Relaxed surfaces of HfSnFe (F-43m)

Miller indices refer to the conventional cell with roughly a = 6.2 Å. A slab's termination, or an adsorbate's site, needn't be the most stable one. Unless it was free, the lattice is the bulk crystal's, which may come from another functional.

A (111) slab (4 Fe, 4 Hf and 4 Sn atoms, net moment 7.8 μB), relaxed in r2SCAN with the first 6 atoms held:
12
Lattice="4.3977 0 0 -2.1989 3.8085 0 0 0 27.5675" pbc="T T F"
Sn 2.199 1.27 11.091
Fe 0 0 11.988
Hf 0 2.539 12.886
Sn 0 0 14.681
Fe 0 2.539 15.579
Hf 2.199 1.27 16.477
Sn 0 2.539 7.751
Fe 2.199 1.27 8.262
Hf 0 0 9.314
Sn 0 2.539 18.22
Fe 2.199 1.27 19.202
Hf 0 0 19.864

A (100) slab (8 Fe, 8 Hf and 8 Sn atoms, net moment 15.1 μB), relaxed in r2SCAN:
24
Lattice="6.2193 0 0 0 6.2193 0 0 0 27.4386" pbc="T T F"
Fe 1.555 4.664 7.602
Sn 3.131 0.021 9.04
Sn 6.198 3.088 9.04
Hf 6.216 0.003 9.152
Hf 3.113 3.106 9.152
Fe 1.555 1.555 10.612
Fe 4.664 4.664 10.612
Hf 0.008 3.118 12.168
Sn 3.109 3.11 12.174
Sn 0.001 6.218 12.174
Hf 3.101 6.211 12.168
Fe 4.664 1.555 13.708
Fe 1.555 4.664 13.73
Sn 3.11 0.001 15.264
Hf 6.211 0.008 15.27
Hf 3.118 3.101 15.27
Sn 6.218 3.109 15.264
Fe 1.555 1.555 16.827
Fe 4.664 4.664 16.827
Hf 0.003 3.113 18.286
Hf 3.106 6.216 18.286
Sn 3.088 3.131 18.399
Sn 0.021 6.198 18.399
Fe 4.664 1.555 19.837

A (110) slab (5 Fe, 5 Hf and 5 Sn atoms, net moment 9 μB), relaxed in r2SCAN:
15
Lattice="4.3977 0 0 0 6.2193 0 0 0 23.7954" pbc="T T F"
Fe 2.199 1.646 7.423
Sn 0 3.161 7.455
Hf 0 0.02 7.655
Hf 2.199 3.048 9.672
Fe 0 4.646 9.693
Sn 2.199 6.183 9.716
Fe 2.199 1.523 11.898
Sn 0 3.081 11.898
Hf 0 6.186 11.898
Hf 2.199 3.048 14.123
Fe 0 4.646 14.103
Sn 2.199 6.183 14.08
Hf 0 0.02 16.141
Sn 0 3.161 16.341
Fe 2.199 1.646 16.372

A (331) slab (8 Fe, 8 Hf and 8 Sn atoms, net moment 14.9 μB), relaxed in r2SCAN with the first 10 atoms held:
24
Lattice="4.3977 0 0 2.1989 9.5846 0 0 0 25.701" pbc="T T F"
Fe 2.199 8.576 10.71
Hf 4.398 7.062 11.067
Sn 4.398 4.036 11.78
Fe 2.199 2.522 12.137
Hf 4.398 1.009 12.494
Sn 2.199 7.567 13.207
Fe 4.398 6.053 13.564
Hf 2.199 4.54 13.921
Sn 2.199 1.513 14.634
Fe 0 0 14.991
Sn 4.398 2.848 7.691
Fe 2.199 1.507 7.822
Hf 2.199 9.499 8.342
Sn 2.199 6.579 8.934
Fe 4.398 5.103 9.084
Hf 2.199 3.554 9.647
Sn 2.199 0.503 10.377
Hf 4.398 8.033 15.381
Sn 4.398 5.018 16.011
Fe 2.199 3.52 16.413
Hf 4.398 2.014 16.727
Sn 2.199 8.673 17.521
Hf 2.199 5.668 17.88
Fe 4.398 7.209 17.891

A (210) slab (16 Fe, 16 Hf and 16 Sn atoms, net moment 30.2 μB), relaxed in r2SCAN:
48
Lattice="6.2193 0 0 0 13.9068 0 0 0 26.1254" pbc="T T F"
Sn 3.046 0.141 7.486
Hf 6.08 0.165 7.767
Fe 4.547 11.878 8.094
Fe 1.517 4.934 8.268
Sn 3.076 9.732 8.806
Sn 6.191 2.853 8.905
Hf 3.099 2.763 9.009
Hf 6.203 9.835 9.01
Fe 4.63 7.633 9.44
Fe 1.558 0.718 9.598
Hf 3.156 12.539 10.235
Sn 3.151 5.547 10.306
Sn 0.029 12.536 10.291
Hf 0.037 5.547 10.388
Fe 1.588 10.429 10.934
Fe 4.683 3.475 11.022
Hf 3.202 8.343 11.613
Hf 0.033 1.407 11.691
Sn 3.128 1.396 11.701
Sn 0.074 8.333 11.657
Fe 4.688 13.213 12.345
Fe 1.611 6.271 12.402
Hf 0.032 11.124 13.024
Sn 3.141 11.124 13.02
Sn 0.032 4.174 13.106
Hf 3.142 4.174 13.101
Fe 4.72 9.027 13.724
Fe 1.579 2.085 13.78
Sn 0.019 13.902 14.424
Hf 3.142 13.891 14.435
Hf 0.092 6.955 14.512
Sn 3.183 6.965 14.468
Fe 1.573 11.823 15.103
Fe 4.698 4.868 15.191
Hf 3.147 9.751 15.737
Sn 3.139 2.761 15.834
Sn 0.042 9.751 15.82
Hf 0.046 2.758 15.89
Fe 4.667 0.672 16.527
Fe 1.52 7.664 16.686
Hf 3.094 5.463 17.115
Hf 6.208 12.535 17.117
Sn 3.082 12.444 17.22
Sn 6.186 5.565 17.32
Fe 4.627 10.364 17.858
Fe 1.438 3.42 18.031
Hf 2.97 1.225 18.358
Sn 6.156 1.249 18.64
